Relaxed point defects in KGaSe2 (C2/c)

Each is one defect in a periodic cell, named by the atoms that it adds and removes. Nearby atoms may have rearranged, and its site needn't be the most stable one. Unless it was free, the lattice is the bulk crystal's, which may come from another functional.

One Se vacancy (Ga16K16Se31, charge +2), relaxed in r2SCAN+rVV10:
63
Lattice="0 -10.8786 0 -10.8791 0 0.0003 2.7145 0 -15.117" pbc="T T T"
Se -6.115 -6.164 -14.05
Se -3.413 -3.327 -14.113
Se -0.391 -0.97 -14.083
Se 2.501 -9.288 -13.97
K -3.656 -8.589 -13.582
K 2.12 -3.565 -13.576
K -0.924 -5.809 -13.528
K -5.873 -0.835 -13.527
Ga 0.443 -9.916 -13.089
Ga -4.79 -4.675 -12.658
Ga -7.44 -7.528 -12.557
Ga -2.051 -2.02 -12.6
Se -0.878 -8.758 -11.604
Se -3.416 -6.135 -11.352
Se -6.291 -3.312 -11.37
Se 2.033 -6.074 -11.332
Se -0.513 -3.35 -11.306
Se -3.398 -0.482 -11.33
Se -5.927 -8.793 -11.121
Ga 0.617 -7.529 -10.128
Ga -4.744 -2.012 -10.064
Ga -2.027 -4.708 -10.021
Ga -7.244 -9.915 -9.604
K -5.9 -5.824 -9.175
K -0.908 -0.841 -9.166
K -3.168 -8.611 -9.127
K -8.889 -3.523 -9.118
Se -9.291 -9.268 -8.713
Se -0.737 -6.216 -8.621
Se -3.408 -3.359 -8.567
Se -6.397 -0.95 -8.585
Se -2.11 -10.266 -6.581
Se -4.986 -7.64 -6.596
Se 0.694 -2.011 -6.571
Se -7.523 -4.825 -6.511
K 0.838 -7.383 -5.914
K -4.756 -2.03 -5.864
K -1.968 -4.678 -5.825
K -7.481 -10.173 -5.741
Ga -3.467 -8.863 -5.154
Ga -8.855 -3.373 -5.091
Ga -0.675 -0.666 -5.102
Ga -6.141 -6.178 -5.045
Se -1.941 -7.472 -3.955
Se -4.75 -10.337 -3.78
Se 0.672 -10.049 -3.802
Se -10.187 -4.838 -3.753
Se -4.766 -4.698 -3.772
Se -7.388 -2.039 -3.762
Se -2.146 -2.025 -3.784
Se -7.572 -7.448 -3.603
Ga -3.378 -6.193 -2.522
Ga -0.67 -3.36 -2.46
Ga -8.87 -0.658 -2.472
Ga -6.042 -8.855 -2.424
K -2.02 -10.18 -1.81
K -7.538 -4.68 -1.71
K -4.766 -2.018 -1.686
K -10.342 -7.411 -1.644
Se -2.016 -4.816 -1.06
Se -7.438 -10.233 -1.008
Se -4.51 -7.666 -0.961
Se -10.266 -1.95 -0.979

One Se vacancy (Ga16K16Se31, charge -2), relaxed in r2SCAN+rVV10:
63
Lattice="0 -10.8786 0 -10.8791 0 0.0003 2.7145 0 -15.117" pbc="T T T"
Se 1.763 -8.504 -14.344
Se -0.977 -0.481 -14.244
Se -3.605 -3.32 -14.122
Se -6.266 -5.914 -14.035
K -3.344 -8.888 -13.363
K 2.129 -3.465 -13.407
K -6.028 -0.833 -13.392
K -0.582 -6.32 -13.338
Ga -7.607 -7.559 -12.768
Ga -2.096 -1.964 -12.794
Ga 1.101 -10.512 -12.689
Ga -4.848 -4.657 -12.539
Se -6.266 -9.068 -11.527
Se -0.566 -3.349 -11.522
Se -3.411 -0.581 -11.35
Se -0.651 -8.966 -11.295
Se -3.445 -6.145 -11.278
Se 2.017 -6.05 -11.325
Se -6.24 -3.325 -11.061
Ga -7.891 -10.768 -10.096
Ga 0.711 -7.578 -9.962
Ga -1.991 -4.662 -10.049
Ga -4.685 -1.929 -9.826
K -0.607 -0.678 -9.362
K -3.457 -8.892 -9.333
K -6.382 -6.574 -9.305
K -8.984 -3.55 -9.228
Se -0.602 -5.992 -8.589
Se -8.773 -8.793 -8.457
Se -3.11 -3.207 -8.498
Se -5.767 -0.373 -8.414
Se -1.932 -10.068 -6.573
Se -4.558 -7.322 -6.585
Se -7.351 -4.623 -6.573
Se 0.84 -1.93 -6.577
K 0.558 -7.551 -5.963
K -7.551 -10.317 -5.893
K -2.101 -4.872 -5.854
K -4.825 -2.12 -5.93
Ga -6.05 -6.09 -5.155
Ga -0.631 -0.648 -5.159
Ga -3.366 -8.8 -5.088
Ga -8.802 -3.368 -5.085
Se -7.557 -7.487 -3.937
Se -2.126 -2.039 -3.914
Se -4.745 -10.28 -3.798
Se 0.671 -10.078 -3.767
Se -10.187 -4.848 -3.798
Se -4.76 -4.643 -3.752
Se -1.937 -7.511 -3.634
Se -7.376 -2.07 -3.645
Ga -6.122 -8.799 -2.504
Ga -0.694 -3.363 -2.503
Ga -3.436 -6.119 -2.397
Ga -8.879 -0.664 -2.424
K -1.983 -10.311 -1.654
K -7.429 -4.871 -1.671
K -10.022 -7.523 -1.62
K -4.695 -2.123 -1.618
Se -7.554 -10.086 -1.024
Se -4.934 -7.357 -0.974
Se -2.125 -4.628 -1.014
Se -10.325 -1.954 -0.986

One Se vacancy (Ga16K16Se31, charge +1, atomic moments summing to 0.6 μB), loosely relaxed in r2SCAN+rVV10:
63
Lattice="0 -10.8786 0 -10.8791 0 0.0003 2.7145 0 -15.117" pbc="T T T"
Se -3.423 -3.351 -14.102
Se -0.427 -0.95 -14.111
Se -8.351 -9.298 -13.979
Se -6.081 -6.172 -14.04
K 2.02 -3.459 -13.551
Ga 0.112 -9.485 -13.537
K -3.569 -8.639 -13.516
K -0.873 -5.887 -13.461
K -5.956 -0.758 -13.474
Ga -2.03 -1.987 -12.658
Ga -7.46 -7.569 -12.611
Ga -4.806 -4.665 -12.649
Se -0.812 -8.913 -11.376
Se 2.031 -6.09 -11.369
Se -6.315 -3.292 -11.356
Se -3.411 -6.1 -11.33
Se -0.527 -3.316 -11.297
Se -3.399 -0.496 -11.33
Se -5.924 -8.784 -11.121
Ga 0.616 -7.515 -10.108
Ga -4.749 -2.002 -10.058
Ga -2.017 -4.674 -10
Ga -7.203 -9.872 -9.562
K -0.74 -0.693 -9.267
K -5.947 -5.861 -9.213
K -3.152 -8.583 -9.137
K -8.914 -3.575 -9.128
Se -9.16 -9.121 -8.586
Se -0.681 -6.13 -8.581
Se -3.434 -3.357 -8.553
Se -6.368 -0.914 -8.551
Se -2.127 -10.324 -6.586
Se -4.984 -7.654 -6.591
Se 0.63 -2.093 -6.582
Se -7.533 -4.857 -6.516
K 0.823 -7.377 -5.89
K -4.748 -2.049 -5.865
K -1.962 -4.674 -5.841
K -7.469 -10.172 -5.742
Ga -3.454 -8.885 -5.166
Ga -8.873 -3.409 -5.103
Ga -0.686 -0.712 -5.102
Ga -6.146 -6.197 -5.046
Se -1.937 -7.49 -3.96
Se -4.741 -10.345 -3.783
Se 0.674 -10.092 -3.814
Se -4.764 -4.707 -3.795
Se -7.385 -2.067 -3.807
Se -2.15 -2.048 -3.75
Se -10.183 -4.877 -3.745
Se -7.587 -7.466 -3.618
Ga -3.374 -6.195 -2.537
Ga -0.661 -3.394 -2.454
Ga -8.853 -0.701 -2.485
Ga -6.06 -8.876 -2.436
K -2.01 -10.198 -1.766
K -7.531 -4.698 -1.689
K -10.324 -7.453 -1.588
K -4.779 -2.036 -1.648
Se -1.99 -4.865 -1.056
Se -7.413 -10.286 -1.018
Se -4.567 -7.63 -1.004
Se -10.204 -2.023 -0.988

One Se vacancy (Ga16K16Se31, charge -1, atomic moments summing to 0.6 μB), relaxed in r2SCAN+rVV10:
63
Lattice="0 -10.8786 0 -10.8791 0 0.0003 2.7145 0 -15.117" pbc="T T T"
Se 1.852 -8.66 -14.19
Se -6.241 -5.934 -14.105
Se -3.48 -3.325 -14.13
Se -0.549 -0.711 -14.023
K 2.041 -3.431 -13.462
K -3.263 -8.942 -13.416
K -0.576 -6.29 -13.368
K -5.989 -0.801 -13.446
Ga -7.54 -7.483 -12.737
Ga -2.02 -2.033 -12.692
Ga -4.788 -4.695 -12.624
Ga 1.004 -10.268 -12.399
Se -6.131 -8.96 -11.519
Se -0.546 -3.399 -11.38
Se -3.405 -0.604 -11.351
Se -3.427 -6.19 -11.318
Se 2.014 -6.021 -11.33
Se -0.779 -8.887 -11.213
Se -6.258 -3.363 -11.249
Ga -7.868 -10.473 -10.368
Ga 0.682 -7.504 -9.953
Ga -2.032 -4.719 -10.012
Ga -4.765 -2.013 -9.941
K -3.629 -8.983 -9.265
K -6.304 -6.385 -9.316
K -0.737 -0.716 -9.277
K -8.856 -3.434 -9.207
Se -8.762 -8.844 -8.587
Se -6.12 -0.595 -8.6
Se -0.591 -5.975 -8.539
Se -3.285 -3.298 -8.524
Se -1.966 -10.09 -6.562
Se -4.601 -7.343 -6.581
Se -7.39 -4.662 -6.557
Se 0.798 -1.941 -6.57
K 0.595 -7.563 -5.98
K -4.869 -2.084 -5.964
K -7.54 -10.283 -5.899
K -2.103 -4.839 -5.839
Ga -3.38 -8.794 -5.082
Ga -6.065 -6.094 -5.131
Ga -8.819 -3.367 -5.08
Ga -0.646 -0.653 -5.13
Se -7.578 -7.483 -3.908
Se -2.142 -2.036 -3.882
Se -4.748 -10.287 -3.798
Se 0.674 -10.07 -3.767
Se -10.186 -4.852 -3.787
Se -4.762 -4.626 -3.759
Se -1.927 -7.506 -3.663
Se -7.368 -2.066 -3.667
Ga -6.119 -8.795 -2.512
Ga -0.686 -3.365 -2.496
Ga -3.436 -6.119 -2.431
Ga -8.871 -0.671 -2.438
K -1.992 -10.272 -1.652
K -7.408 -4.849 -1.694
K -10.082 -7.53 -1.608
K -4.64 -2.068 -1.58
Se -7.518 -10.112 -1.029
Se -4.895 -7.381 -0.981
Se -2.104 -4.674 -1.023
Se -10.317 -1.943 -0.986

One K vacancy (Ga16K15Se32, charge -1), relaxed in r2SCAN+rVV10:
63
Lattice="0 -10.8786 0 -10.8791 0 0.0003 2.7145 0 -15.117" pbc="T T T"
Se 2.026 -8.829 -14.141
Se -6.344 -5.89 -14.085
Se -3.395 -3.404 -14.143
Se -0.456 -0.906 -14.089
K 2.037 -3.409 -13.454
K -0.794 -6.247 -13.404
K -5.977 -0.55 -13.412
Ga 0.719 -10.221 -12.657
Ga -7.526 -7.455 -12.656
Ga -4.772 -4.72 -12.655
Ga -2.019 -2.082 -12.655
Se -0.798 -8.89 -11.372
Se -6.002 -8.788 -11.378
Se -3.444 -6.245 -11.377
Se -3.348 -0.564 -11.368
Se 1.968 -6.033 -11.3
Se -0.594 -3.47 -11.305
Se -6.202 -3.329 -11.314
Se -8.762 -0.766 -11.316
Ga -7.445 -10.124 -10.023
Ga 0.647 -7.558 -10.013
Ga -2.113 -4.799 -10.019
Ga -4.686 -2.009 -10.017
K -3.404 -8.845 -9.299
K -6.13 -6.103 -9.316
K -0.659 -0.69 -9.31
K -8.829 -3.39 -9.233
Se -0.788 -6.228 -8.565
Se -6.02 -0.576 -8.569
Se -8.838 -8.848 -8.516
Se -3.401 -3.409 -8.52
Se -2.05 -10.223 -6.582
Se -4.746 -7.461 -6.608
Se -7.495 -4.774 -6.572
Se 0.646 -2.078 -6.572
K 0.678 -7.463 -5.915
K -4.751 -2.025 -5.916
K -7.479 -10.213 -5.847
K -2.02 -4.754 -5.83
Ga -3.397 -8.817 -5.137
Ga -6.097 -6.124 -5.124
Ga -8.854 -3.409 -5.102
Ga -0.688 -0.698 -5.106
Se -4.751 -10.286 -3.813
Se 0.669 -10.103 -3.8
Se -7.579 -7.476 -3.818
Se -1.933 -7.485 -3.789
Se -4.76 -4.648 -3.796
Se -7.383 -2.058 -3.789
Se -2.147 -2.03 -3.752
Se -10.183 -4.864 -3.743
Ga -6.103 -8.815 -2.474
Ga -3.433 -6.149 -2.458
Ga -8.841 -0.681 -2.459
Ga -0.663 -3.379 -2.425
K -2.08 -10.165 -1.688
K -7.427 -4.822 -1.684
K -10.126 -7.53 -1.617
K -4.817 -1.955 -1.618
Se -7.466 -10.186 -1.039
Se -4.783 -7.48 -0.989
Se -2.049 -4.778 -1.012
Se -10.193 -2.01 -0.967

One Ga vacancy (Ga15K16Se32, charge -3), relaxed in r2SCAN+rVV10:
63
Lattice="0 -10.8786 0 -10.8791 0 0.0003 2.7145 0 -15.117" pbc="T T T"
Se 1.738 -8.551 -14.234
Se -6.323 -5.833 -14.168
Se -0.964 -0.481 -14.169
Se -3.225 -3.578 -14.129
K -3.314 -8.925 -13.4
K 2.107 -3.492 -13.401
K -0.672 -6.128 -13.286
K -6.117 -0.685 -13.25
Ga 0.672 -10.16 -12.699
Ga -7.533 -7.474 -12.705
Ga -4.734 -4.795 -12.649
Ga -2.007 -2.069 -12.65
Se -6.009 -8.831 -11.666
Se 2.035 -0.799 -11.659
Se -0.799 -8.797 -11.3
Se -3.428 -6.268 -11.276
Se 1.991 -6.004 -11.298
Se -6.134 -3.421 -11.309
Se -0.536 -3.375 -11.277
Se -3.387 -0.677 -11.305
Ga -2.046 -4.755 -10.009
Ga 0.753 -7.559 -9.897
Ga -4.745 -2.067 -9.85
K -3.805 -9.138 -9.29
K -6.396 -6.528 -9.342
K -8.55 -3.004 -9.29
K -0.274 -0.409 -9.342
Se -0.695 -6.105 -8.555
Se -8.834 -8.848 -8.466
Se -3.34 -3.459 -8.469
Se -6.09 -0.72 -8.518
Se -2.049 -10.193 -6.566
Se -4.64 -7.391 -6.561
Se -7.494 -4.769 -6.572
Se 0.576 -2.177 -6.57
K -7.448 -10.21 -5.994
K 0.658 -7.462 -5.993
K -4.747 -2.043 -5.977
K -2.011 -4.799 -5.861
Ga -3.377 -8.818 -5.087
Ga -6.096 -6.113 -5.136
Ga -8.864 -3.432 -5.1
Ga -0.691 -0.711 -5.144
Se 0.679 -10.107 -3.855
Se -4.741 -10.284 -3.758
Se -7.568 -7.488 -3.84
Se -4.766 -4.646 -3.781
Se -7.396 -2.053 -3.789
Se -2.155 -2.036 -3.779
Se -1.925 -7.509 -3.684
Se -10.178 -4.882 -3.698
Ga -6.114 -8.809 -2.462
Ga -8.877 -0.687 -2.491
Ga -3.429 -6.12 -2.433
Ga -0.676 -3.374 -2.439
K -7.435 -4.789 -1.672
K -1.971 -10.292 -1.644
K -10.056 -7.599 -1.577
K -4.773 -2.052 -1.618
Se -7.539 -10.165 -1.043
Se -4.857 -7.396 -0.971
Se -2.117 -4.678 -1
Se -10.251 -1.961 -0.98

One Ga vacancy (Ga15K16Se32, charge -2, atomic moments summing to 0.6 μB), relaxed in r2SCAN+rVV10:
63
Lattice="0 -10.8786 0 -10.8791 0 0.0003 2.7145 0 -15.117" pbc="T T T"
Se 1.623 -8.428 -14.314
Se -6.219 -5.99 -14.122
Se -3.323 -3.483 -14.096
Se -0.803 -0.588 -14.119
K -5.812 -0.987 -13.458
K -3.427 -8.906 -13.387
K 2.087 -3.387 -13.388
K -0.697 -6.101 -13.314
Ga 0.683 -10.046 -12.751
Ga -7.633 -7.485 -12.753
Ga -4.749 -4.793 -12.611
Ga -2.006 -2.06 -12.612
Se -6.336 -9.124 -11.684
Se -8.558 -0.468 -11.682
Se -0.808 -8.794 -11.312
Se -3.437 -6.283 -11.282
Se 1.993 -5.998 -11.311
Se -6.163 -3.438 -11.275
Se -0.523 -3.37 -11.276
Se -3.362 -0.649 -11.271
Ga -2.038 -4.771 -9.972
Ga 0.746 -7.55 -9.902
Ga -4.749 -2.059 -9.85
K -6.436 -6.56 -9.303
K -0.236 -0.364 -9.304
K -3.835 -9.149 -9.243
K -8.532 -2.968 -9.242
Se -8.844 -8.834 -8.465
Se -0.69 -6.114 -8.548
Se -3.346 -3.46 -8.483
Se -6.098 -0.706 -8.533
Se -2.04 -10.17 -6.564
Se -4.622 -7.381 -6.564
Se -7.498 -4.768 -6.567
Se 0.573 -2.189 -6.579
K -7.444 -10.207 -5.976
K 0.649 -7.464 -5.966
K -4.765 -2.043 -5.972
K -2.021 -4.809 -5.843
Ga -0.689 -0.714 -5.159
Ga -3.372 -8.807 -5.071
Ga -6.085 -6.108 -5.139
Ga -8.872 -3.435 -5.091
Se 0.69 -10.114 -3.873
Se -7.562 -7.493 -3.859
Se -4.734 -10.283 -3.75
Se -4.764 -4.645 -3.776
Se -7.394 -2.075 -3.769
Se -2.163 -2.04 -3.81
Se -10.181 -4.882 -3.678
Se -1.929 -7.505 -3.65
Ga -6.108 -8.801 -2.469
Ga -8.88 -0.696 -2.501
Ga -3.44 -6.117 -2.405
Ga -0.695 -3.368 -2.448
K -1.948 -10.319 -1.69
K -7.408 -4.839 -1.682
K -10.027 -7.623 -1.623
K -4.738 -2.061 -1.624
Se -7.538 -10.163 -1.054
Se -2.145 -4.639 -0.985
Se -10.295 -1.929 -0.985
Se -4.893 -7.381 -0.947

One interstitial Se atom (Ga16K16Se33, charge -2), relaxed in r2SCAN+rVV10:
65
Lattice="0 -10.8786 0 -10.8791 0 0.0003 2.7145 0 -15.117" pbc="T T T"
Se -1.083 -9.284 -14.834
Se 2.464 -9.032 -14.128
Se -3.15 -3.628 -14.126
Se -6.111 -6.125 -14.039
Se 0.019 -1.625 -13.988
K -3.747 -8.588 -13.483
K -0.684 -6.313 -13.464
K 2.299 -3.741 -13.423
K -6.168 -0.572 -13.335
Ga 0.408 -10.125 -13.185
Ga -4.646 -4.778 -12.66
Ga -1.78 -2.329 -12.603
Ga -7.415 -7.583 -12.544
Se -3.206 -0.708 -11.456
Se -6.106 -3.345 -11.422
Se 2.031 -0.732 -11.404
Se -0.743 -8.911 -11.334
Se -3.393 -6.269 -11.279
Se -8.822 -6.137 -11.223
Se -5.953 -8.845 -11.111
Se -0.485 -3.614 -11.044
Ga -4.611 -2.062 -10.05
Ga -7.537 -10.286 -10.006
Ga 0.674 -7.652 -9.945
Ga -2.064 -4.879 -9.853
K -0.536 -0.615 -9.354
K -6.069 -6.04 -9.286
K -8.575 -3.136 -9.26
K -3.294 -8.882 -9.247
Se -6.017 -0.726 -8.583
Se -0.856 -6.429 -8.457
Se -3.518 -3.528 -8.468
Se -8.857 -8.966 -8.432
Se -4.864 -7.532 -6.631
Se -7.643 -4.808 -6.645
Se 0.456 -2.178 -6.621
Se -2.184 -10.268 -6.538
K -7.291 -10.04 -5.867
K 0.654 -7.434 -5.887
K -4.628 -1.813 -5.88
K -1.961 -4.693 -5.841
Ga -6.164 -6.072 -5.186
Ga -8.9 -3.363 -5.172
Ga -3.469 -8.774 -5.104
Ga -0.751 -0.723 -5.12
Se -4.77 -4.507 -4.046
Se 0.669 -10.081 -3.946
Se -7.691 -7.396 -3.903
Se -7.401 -1.946 -3.939
Se -10.202 -4.803 -3.762
Se -4.788 -10.135 -3.652
Se -2.06 -7.431 -3.735
Se -2.195 -1.995 -3.679
Ga -8.871 -0.63 -2.563
Ga -3.572 -5.967 -2.533
Ga -6.19 -8.593 -2.446
Ga -0.691 -3.366 -2.421
K -7.559 -4.46 -1.773
K -1.679 -10.381 -1.67
K -10.283 -7.356 -1.633
Se -5.37 -6.75 -1.156
Se -7.643 -10.034 -1.096
Se -2.015 -4.833 -1.05
K -4.977 -1.236 -1.115
Se -10.129 -2.007 -1.013

One interstitial Se atom (Ga16K16Se33, charge -1, atomic moments summing to 0.7 μB), relaxed in r2SCAN+rVV10:
65
Lattice="0 -10.8786 0 -10.8791 0 0.0003 2.7145 0 -15.117" pbc="T T T"
Se -1.235 -9.689 -14.79
Se 2.19 -8.765 -14.11
Se -3.154 -3.648 -14.136
Se -6.144 -6.1 -14.035
Se -0.121 -1.501 -14.033
K -3.802 -8.562 -13.457
K -0.601 -6.293 -13.412
K 2.227 -3.663 -13.441
K -6.233 -0.483 -13.396
Ga 0.473 -10.108 -12.982
Ga -4.676 -4.75 -12.666
Ga -1.886 -2.277 -12.61
Ga -7.462 -7.493 -12.518
Se -6.139 -3.295 -11.461
Se 1.99 -0.683 -11.47
Se -3.277 -0.638 -11.484
Se -0.8 -8.836 -11.333
Se -3.404 -6.234 -11.287
Se -6.021 -8.809 -11.122
Se -8.817 -6.063 -11.128
Se -0.513 -3.549 -11.103
Ga -4.657 -2.014 -10.078
Ga -7.587 -10.241 -10.005
Ga 0.649 -7.596 -9.92
Ga -2.065 -4.835 -9.879
K -6.002 -5.946 -9.266
K -8.611 -3.143 -9.259
K -0.595 -0.606 -9.345
K -3.345 -8.848 -9.23
Se -6.114 -0.732 -8.61
Se -0.874 -6.374 -8.451
Se -3.513 -3.463 -8.511
Se -8.98 -9.035 -8.436
Se -2.18 -10.296 -6.573
Se -4.828 -7.508 -6.601
Se -7.578 -4.816 -6.604
Se 0.492 -2.199 -6.633
K -7.275 -10.031 -5.867
K 0.774 -7.345 -5.899
K -4.665 -1.874 -5.903
K -1.968 -4.678 -5.834
Ga -8.88 -3.375 -5.16
Ga -0.718 -0.724 -5.156
Ga -3.419 -8.795 -5.119
Ga -6.115 -6.078 -5.131
Se 0.708 -10.078 -3.98
Se -4.753 -4.536 -3.909
Se -7.384 -1.981 -3.91
Se -1.97 -7.453 -3.782
Se -7.608 -7.403 -3.801
Se -4.721 -10.194 -3.688
Se -10.159 -4.811 -3.73
Se -2.163 -2.006 -3.717
Ga -8.863 -0.639 -2.573
Ga -3.457 -6.027 -2.527
Ga -6.114 -8.703 -2.441
Ga -0.665 -3.355 -2.429
K -1.691 -10.343 -1.735
K -10.211 -7.407 -1.659
K -7.462 -4.631 -1.734
K -4.952 -1.584 -1.403
Se -7.555 -10.129 -1.089
Se -5.084 -7.026 -1.05
Se -1.97 -4.832 -1.038
Se -10.163 -1.96 -1.011

One interstitial K atom (Ga16K17Se32, charge +1), relaxed in r2SCAN+rVV10:
65
Lattice="0 -10.8786 0 -10.8791 0 0.0003 2.7145 0 -15.117" pbc="T T T"
Se 1.844 -8.573 -14.096
Se -6.119 -6.121 -14.09
Se -3.347 -3.413 -14.119
Se -0.76 -0.616 -14.076
K -3.422 -8.836 -13.449
K -0.67 -6.08 -13.351
K 2.206 -3.665 -13.447
K -5.789 -0.894 -13.387
Ga -4.702 -4.775 -12.659
Ga 0.652 -10.117 -12.632
Ga -7.484 -7.444 -12.591
Ga -2.028 -2.094 -12.59
Se -8.753 -0.79 -11.581
Se -6.016 -8.891 -11.382
Se -3.356 -6.254 -11.358
Se -0.817 -8.808 -11.31
Se -6.175 -3.421 -11.342
Se -0.521 -3.414 -11.285
Se -8.802 -6.019 -11.184
Se -3.339 -0.607 -11.238
Ga -7.488 -10.253 -10.084
Ga 0.685 -7.516 -9.953
Ga -2.028 -4.782 -10.002
Ga -4.722 -2.097 -9.972
K -6.022 -6.084 -9.28
K -0.577 -0.616 -9.265
K -3.387 -8.846 -9.174
K -8.728 -3.224 -9.194
Se -8.92 -9.029 -8.577
Se -6.185 -0.76 -8.581
Se -0.729 -6.183 -8.522
Se -3.441 -3.51 -8.516
Se -7.618 -4.888 -6.657
Se -4.829 -7.549 -6.583
Se 0.505 -2.093 -6.518
Se -2.038 -10.214 -6.432
K -7.443 -10.148 -5.873
K 0.536 -7.67 -5.927
K -4.474 -1.801 -5.931
K -1.983 -4.696 -5.842
Ga -6.162 -6.113 -5.179
Ga -8.88 -3.446 -5.191
Ga -3.463 -8.807 -5.064
Ga -0.674 -0.695 -4.953
Se -4.773 -4.567 -3.963
Se -7.3 -2.072 -4.02
Se -7.688 -7.452 -3.875
Se 0.662 -4.95 -3.882
Se -4.834 -10.234 -3.701
Se -2.022 -7.448 -3.716
Se -10.179 -10.181 -3.567
Se -2.062 -1.933 -3.427
Ga -6.263 -8.728 -2.478
Ga -3.521 -5.99 -2.519
Ga -8.67 -0.852 -2.51
Ga -0.548 -3.516 -2.432
K -7.408 -4.815 -1.832
K -4.844 -2.032 -1.657
K -10.225 -7.393 -1.643
K -2.995 -9.315 -1.318
Se -7.456 -10.251 -1.008
Se -5.128 -7.102 -1.024
Se -2.063 -4.771 -1.006
Se -9.629 -2.574 -1.016
K -0.739 -0.369 -0.728

One interstitial Ga atom (Ga17K16Se32, charge +3), relaxed in r2SCAN+rVV10:
65
Lattice="0 -10.8786 0 -10.8791 0 0.0003 2.7145 0 -15.117" pbc="T T T"
Ga -0.557 -8.888 -14.249
Se -0.703 -0.539 -14.169
Se 1.924 -8.972 -14.147
Se -6.289 -5.988 -14.068
Se -3.653 -3.194 -14.126
K -1.127 -5.399 -13.628
K -4.063 -8.498 -13.54
K 2.207 -3.476 -13.513
K -6.11 -0.797 -13.401
Ga -7.679 -7.338 -12.624
Ga -4.857 -4.657 -12.593
Ga -2.303 -1.881 -12.628
Ga 0.814 -10.484 -12.451
Se -0.877 -8.829 -11.74
Se 1.695 -5.929 -11.51
Se -3.409 -6.146 -11.402
Se -0.68 -3.176 -11.433
Se -6.281 -8.723 -11.305
Se -3.558 -0.369 -11.338
Se -6.284 -3.378 -11.163
Se -8.715 -1.009 -11.242
Ga 0.515 -7.443 -10.14
Ga -2.103 -4.612 -10.092
Ga -4.792 -1.93 -9.956
Ga -7.593 -10.179 -9.933
K -5.917 -5.99 -9.152
K -3.421 -8.776 -9.137
K -9.039 -3.718 -9.088
K -0.839 -0.811 -9.15
Se 1.56 -9.05 -8.708
Se -0.852 -6.133 -8.676
Se -3.34 -3.258 -8.552
Se -6.048 -0.463 -8.505
Se 0.956 -1.908 -6.621
Se -1.882 -10.119 -6.529
Se -4.749 -7.545 -6.423
Se -7.363 -4.884 -6.444
K 0.769 -7.486 -5.932
K -4.848 -2.201 -5.897
K -7.404 -10.18 -5.789
K -2.183 -4.985 -5.829
Ga -0.521 -0.709 -5.152
Ga -8.771 -3.404 -5.128
Ga -3.332 -8.915 -5.045
Ga -6.058 -6.221 -4.909
Se -2.054 -2.157 -3.98
Se -10.16 -4.913 -3.899
Se -10.051 -10.119 -3.777
Se -7.285 -2.124 -3.757
Se -4.59 -10.434 -3.693
Se -1.841 -7.645 -3.658
Se -7.456 -7.527 -3.451
Se -4.754 -4.796 -3.482
Ga -0.601 -3.437 -2.573
Ga -8.76 -0.766 -2.47
Ga -6.027 -9.093 -2.399
Ga -3.195 -6.204 -2.399
K -1.708 -10.588 -1.88
K -10.192 -7.446 -1.655
K -7.711 -4.595 -1.674
K -4.674 -2.135 -1.673
Se -1.84 -4.835 -0.998
Se -10.203 -2.068 -1.04
Se -7.273 -10.484 -0.922
Se -4.572 -7.659 -0.728

One interstitial Ga atom (Ga17K16Se32, charge +1), loosely relaxed in r2SCAN+rVV10:
65
Lattice="0 -10.8786 0 -10.8791 0 0.0003 2.7145 0 -15.117" pbc="T T T"
K -5.143 -1.719 -14.225
Se 1.732 -8.6 -14.065
Se -6.1 -6.095 -14.101
Se -2.965 -3.875 -14.093
Se -0.773 -0.602 -14.08
Ga -7.312 -10.509 -13.61
K -3.412 -8.855 -13.463
K 2.025 -3.377 -13.468
K -0.683 -6.171 -13.317
Ga -7.568 -7.317 -12.641
Ga -4.633 -4.877 -12.594
Ga -1.969 -2.161 -12.649
Ga 0.463 -10.096 -12.544
Se -6.119 -8.885 -11.537
Se -6.166 -3.401 -11.475
Se -3.459 -0.655 -11.522
Se 1.98 -0.695 -11.405
Se 1.999 -5.923 -11.275
Se -0.514 -3.404 -11.25
Se -0.877 -8.806 -11.085
Se -3.404 -6.312 -11.139
Ga -4.755 -2.067 -10.085
Ga -7.525 -10.152 -10.025
Ga 0.705 -7.431 -9.909
Ga -2.036 -4.74 -9.94
K -3.689 -9.1 -9.182
K -6.166 -6.083 -9.218
K -8.753 -3.302 -9.172
K -0.866 -0.813 -9.19
Se -6.131 -0.672 -8.647
Se -8.668 -8.696 -8.515
Se -0.538 -5.942 -8.478
Se -3.383 -3.309 -8.539
Se -2.021 -10.1 -6.555
Se -4.673 -7.385 -6.589
Se -7.379 -4.57 -6.503
Se 0.862 -1.867 -6.532
K 0.56 -7.535 -5.898
K -4.919 -2.098 -5.877
K -7.581 -10.312 -5.791
K -2.15 -4.864 -5.818
Ga -3.448 -8.812 -5.072
Ga -6.104 -6.106 -5.137
Ga -0.672 -0.641 -5.133
Ga -8.814 -3.308 -5.003
Se -7.613 -7.482 -3.907
Se -2.17 -2.064 -3.94
Se -4.815 -10.311 -3.783
Se 0.587 -10.021 -3.76
Se -10.187 -4.825 -3.772
Se -1.977 -7.504 -3.697
Se -4.785 -4.663 -3.747
Se -7.427 -2.044 -3.471
Ga -6.167 -8.793 -2.498
Ga -0.731 -3.368 -2.511
Ga -3.454 -6.139 -2.415
Ga -8.995 -0.591 -2.397
K -2.109 -10.226 -1.753
K -10.238 -7.413 -1.657
K -7.361 -4.991 -1.734
K -4.514 -2.207 -1.649
Se -7.712 -9.945 -0.996
Se -4.856 -7.454 -0.965
Se -2.059 -4.747 -1.004
Se -10.529 -1.827 -0.974
